Relaxed surfaces of BAl10Zn6 (R3m)

Miller indices refer to the conventional cell with roughly a = 5.6 Å, c = 27.4 Å. A slab's termination, or an adsorbate's site, needn't be the most stable one. Unless it was free, the lattice is the bulk crystal's, which may come from another functional.

A (0001) slab (10 Al, 1 B and 6 Zn atoms), relaxed in r2SCAN with the first 9 atoms held:
17
Lattice="5.6495 0 0 -2.8247 4.8926 0 0 0 21.054" pbc="T T F"
Zn 0 0 5.679
Zn -1.396 2.456 5.698
Zn 1.396 2.456 5.698
Zn 0 4.873 5.698
Al 1.487 0.858 7.953
Al 4.163 0.858 7.953
Al 2.825 3.176 7.953
Zn 0 3.262 7.95
B 0 0 9.209
Zn 2.825 1.631 10.513
Al 0 1.693 10.505
Al -1.359 4.046 10.505
Al 1.359 4.046 10.505
Al 2.825 0.009 12.817
Al 1.42 2.442 12.817
Al 4.229 2.442 12.817
Al 0 0 12.899

A (0001) slab (10 Al, 1 B and 6 Zn atoms), relaxed in r2SCAN with the first 8 atoms held:
17
Lattice="5.6495 0 0 -2.8247 4.8926 0 0 0 21.054" pbc="T T F"
Al 0 0 5.658
Al 2.825 0.006 5.724
Al 1.418 2.443 5.724
Al 4.232 2.443 5.724
Zn 2.825 1.631 8.001
Al 0 1.701 8.05
Al -1.352 4.042 8.05
Al 1.352 4.042 8.05
B 0 0 9.351
Zn 0 3.262 10.545
Al 1.502 0.867 10.56
Al 4.148 0.867 10.56
Al 2.825 3.159 10.56
Zn 0 0 12.833
Zn -1.393 2.457 12.808
Zn 1.393 2.457 12.808
Zn 0 4.87 12.808

A (0001) slab with H added as an adsorbate (30 Al, 3 B, 1 H and 18 Zn atoms), relaxed in r2SCAN with the first 27 atoms held:
52
Lattice="0 9.7852 0 -8.4742 4.8926 0 0 0 21.054" pbc="T T F"
Zn 0 0 5.679
Zn -4.254 2.456 5.698
Zn -1.396 2.456 5.698
Zn -5.649 4.873 5.698
Zn -2.825 4.893 5.679
Zn 0 4.873 5.698
Zn -7.079 7.349 5.698
Zn -4.22 7.349 5.698
Zn -1.429 7.349 5.698
Zn -5.649 9.785 5.679
Zn -2.825 9.766 5.698
Zn -7.045 12.241 5.698
Al -1.487 0.858 7.953
Al -2.825 3.176 7.953
Zn -5.649 3.262 7.95
Zn 0 3.262 7.95
Al -6.987 5.751 7.953
Al -4.312 5.751 7.953
Al -1.338 5.751 7.953
Al -5.649 8.068 7.953
Al 0 8.068 7.953
Zn -2.825 8.154 7.95
Al -7.136 10.644 7.953
Al -4.163 10.644 7.953
B 0 0 9.209
B -2.825 4.893 9.209
B -5.649 9.785 9.209
Zn -2.837 1.638 10.482
Al 0 1.705 10.49
Al -6.997 4.04 10.49
Al -4.289 4.04 10.504
Al -1.354 4.051 10.504
Zn -5.638 6.53 10.482
Zn 0 6.51 10.482
Al -2.831 6.587 10.504
Al -7.12 8.944 10.504
Al -4.186 8.933 10.504
Al -1.477 8.933 10.49
Al -5.643 11.479 10.504
Al -1.435 2.453 12.743
Al -5.633 4.909 12.743
Al -7.039 7.345 12.743
Al -1.407 7.316 12.743
Al -2.841 9.801 12.743
Al -7.068 12.209 12.743
Al -4.23 2.442 12.791
Al 0 4.9 12.791
Al -4.244 7.335 12.791
Al -2.825 4.893 12.905
Al -5.649 9.785 12.905
Al 0 0 13.111
H 0 0 14.721

A (0001) slab with H added as an adsorbate (30 Al, 3 B, 1 H and 18 Zn atoms), relaxed in r2SCAN with the first 24 atoms held:
52
Lattice="0 9.7852 0 -8.4742 4.8926 0 0 0 21.054" pbc="T T F"
Al 0 0 5.658
Al -4.232 2.443 5.724
Al -1.418 2.443 5.724
Al -5.649 4.899 5.724
Al -2.825 4.893 5.658
Al 0 4.899 5.724
Al -7.056 7.336 5.724
Al -4.242 7.336 5.724
Al -1.407 7.336 5.724
Al -5.649 9.785 5.658
Al -2.825 9.791 5.724
Al -7.067 12.228 5.724
Zn -2.825 1.631 8.001
Zn -5.649 6.523 8.001
Zn 0 6.523 8.001
Al 0 1.701 8.05
Al -7.001 4.042 8.05
Al -4.298 4.042 8.05
Al -1.352 4.042 8.05
Al -2.825 6.594 8.05
Al -7.123 8.935 8.05
Al -4.176 8.935 8.05
Al -1.473 8.935 8.05
Al -5.649 11.486 8.05
B -0.005 0.018 9.388
B -2.813 4.905 9.375
B -5.652 9.786 9.358
Al -2.807 3.071 10.438
Al -4.406 5.736 10.488
Al -5.744 8.008 10.538
Zn -2.813 8.106 10.548
Al -4.06 10.547 10.52
Al -8.444 12.872 10.478
Zn -5.634 12.961 10.495
Al -1.319 5.702 10.646
Zn -8.469 8.082 10.665
Al -7.12 10.565 10.672
Al -7.067 5.673 10.817
Al -1.378 10.566 10.856
Zn -1.611 2.673 12.811
Zn -5.5 4.676 12.754
Zn -4.291 7.295 12.785
Zn -1.404 7.409 12.82
Zn -4.284 12.101 12.766
Zn -7.038 12.226 12.832
Zn -2.859 5.002 12.888
Zn -5.699 9.607 12.903
Zn -8.46 9.71 12.916
Zn -2.932 9.669 12.873
Zn -7.251 7.254 13.115
Zn -8.443 14.571 13.082
H -7.989 5.994 14.2

A (0001) slab with H added as an adsorbate (30 Al, 3 B, 1 H and 18 Zn atoms), relaxed in r2SCAN with the first 27 atoms held:
52
Lattice="0 9.7852 0 -8.4742 4.8926 0 0 0 21.054" pbc="T T F"
Zn 0 0 5.679
Zn -4.254 2.456 5.698
Zn -1.396 2.456 5.698
Zn -5.649 4.873 5.698
Zn -2.825 4.893 5.679
Zn 0 4.873 5.698
Zn -7.079 7.349 5.698
Zn -4.22 7.349 5.698
Zn -1.429 7.349 5.698
Zn -5.649 9.785 5.679
Zn -2.825 9.766 5.698
Zn -7.045 12.241 5.698
Al -1.487 0.858 7.953
Al -2.825 3.176 7.953
Zn -5.649 3.262 7.95
Zn 0 3.262 7.95
Al -6.987 5.751 7.953
Al -4.312 5.751 7.953
Al -1.338 5.751 7.953
Al -5.649 8.068 7.953
Al 0 8.068 7.953
Zn -2.825 8.154 7.95
Al -7.136 10.644 7.953
Al -4.163 10.644 7.953
B 0 0 9.209
B -2.825 4.893 9.209
B -5.649 9.785 9.209
Al -1.528 8.904 10.439
Al -4.312 4.014 10.466
Al -1.364 4.017 10.496
Al -2.878 6.549 10.54
Zn -0.037 6.525 10.494
Al -7.155 8.936 10.465
Al -4.242 8.912 10.542
Zn -2.841 11.384 10.498
Al -5.677 11.488 10.496
Al 0.001 1.649 10.571
Al -7.046 4.068 10.573
Zn -5.686 6.502 10.588
Al -1.456 2.429 12.797
Al -5.621 4.855 12.814
Al -0.036 4.899 12.784
Al -4.284 7.313 12.839
Al -1.451 7.307 12.797
Al -7.081 7.389 12.811
Al -2.873 9.771 12.8
Al -7.102 12.204 12.794
Al -4.251 12.202 12.786
Al -2.839 4.862 12.892
Al -0.097 9.732 12.88
Al -5.684 9.793 12.892
H -7.154 5.648 13.742

A (0001) slab with N added as an adsorbate (30 Al, 3 B, 1 N and 18 Zn atoms), relaxed in r2SCAN with the first 27 atoms held:
52
Lattice="0 9.7852 0 -8.4742 4.8926 0 0 0 21.054" pbc="T T F"
Zn 0 0 5.679
Zn -4.254 2.456 5.698
Zn -1.396 2.456 5.698
Zn -5.649 4.873 5.698
Zn -2.825 4.893 5.679
Zn 0 4.873 5.698
Zn -7.079 7.349 5.698
Zn -4.22 7.349 5.698
Zn -1.429 7.349 5.698
Zn -5.649 9.785 5.679
Zn -2.825 9.766 5.698
Zn -7.045 12.241 5.698
Al -1.487 0.858 7.953
Al -2.825 3.176 7.953
Zn -5.649 3.262 7.95
Zn 0 3.262 7.95
Al -6.987 5.751 7.953
Al -4.312 5.751 7.953
Al -1.338 5.751 7.953
Al -5.649 8.068 7.953
Al 0 8.068 7.953
Zn -2.825 8.154 7.95
Al -7.136 10.644 7.953
Al -4.163 10.644 7.953
B 0 0 9.209
B -2.825 4.893 9.209
B -5.649 9.785 9.209
Al -0.035 1.685 10.549
Al -7.01 4.047 10.502
Al -4.306 4.076 10.518
Zn -5.636 6.547 10.474
Zn -0.013 6.5 10.474
Al -2.862 6.624 10.46
Al -7.168 8.952 10.46
Al -1.477 8.973 10.549
Al -5.683 11.476 10.518
Zn -2.829 1.634 10.629
Al -1.424 4.017 10.578
Al -4.191 9.01 10.578
Al -1.418 7.257 12.719
Al -6.994 7.385 12.719
Al -4.295 2.48 12.785
Al -5.671 4.933 12.806
Al -4.219 7.341 12.811
Al -8.467 9.768 12.811
Al -7.108 12.23 12.806
Al -2.855 4.876 12.93
Al -5.65 9.82 12.93
Al -1.453 2.502 13.049
Al -8.456 4.882 12.984
Al -2.893 9.793 13.049
N -1.417 0.818 13.767

A (0001) slab with N added as an adsorbate (30 Al, 3 B, 1 N and 18 Zn atoms), relaxed in r2SCAN with the first 27 atoms held:
52
Lattice="0 9.7852 0 -8.4742 4.8926 0 0 0 21.054" pbc="T T F"
Zn 0 0 5.679
Zn -4.254 2.456 5.698
Zn -1.396 2.456 5.698
Zn -5.649 4.873 5.698
Zn -2.825 4.893 5.679
Zn 0 4.873 5.698
Zn -7.079 7.349 5.698
Zn -4.22 7.349 5.698
Zn -1.429 7.349 5.698
Zn -5.649 9.785 5.679
Zn -2.825 9.766 5.698
Zn -7.045 12.241 5.698
Al -1.487 0.858 7.953
Al -2.825 3.176 7.953
Zn -5.649 3.262 7.95
Zn 0 3.262 7.95
Al -6.987 5.751 7.953
Al -4.312 5.751 7.953
Al -1.338 5.751 7.953
Al -5.649 8.068 7.953
Al 0 8.068 7.953
Zn -2.825 8.154 7.95
Al -7.136 10.644 7.953
Al -4.163 10.644 7.953
B 0 0 9.209
B -2.825 4.893 9.209
B -5.649 9.785 9.209
Zn -2.825 1.631 10.407
Al -0.007 1.68 10.548
Al -6.997 4.04 10.528
Al -4.276 4.047 10.548
Al -1.373 4.047 10.548
Al -2.825 6.598 10.528
Al -7.127 8.932 10.528
Al -4.191 8.951 10.548
Al -1.458 8.951 10.548
Al -5.643 11.465 10.548
Zn -5.649 6.523 10.594
Zn 0 6.523 10.594
Al -4.323 2.496 12.882
Al -1.327 2.496 12.882
Al -8.333 4.811 12.906
Al -5.599 4.906 12.876
Al -0.051 4.906 12.876
Al -2.825 5.055 12.906
Al -7.075 7.288 12.876
Al -4.274 7.376 12.876
Al -1.375 7.376 12.876
Al -5.79 9.704 12.906
Al -2.825 9.686 12.882
Al -7.048 12.18 12.876
N -2.825 1.631 13.451
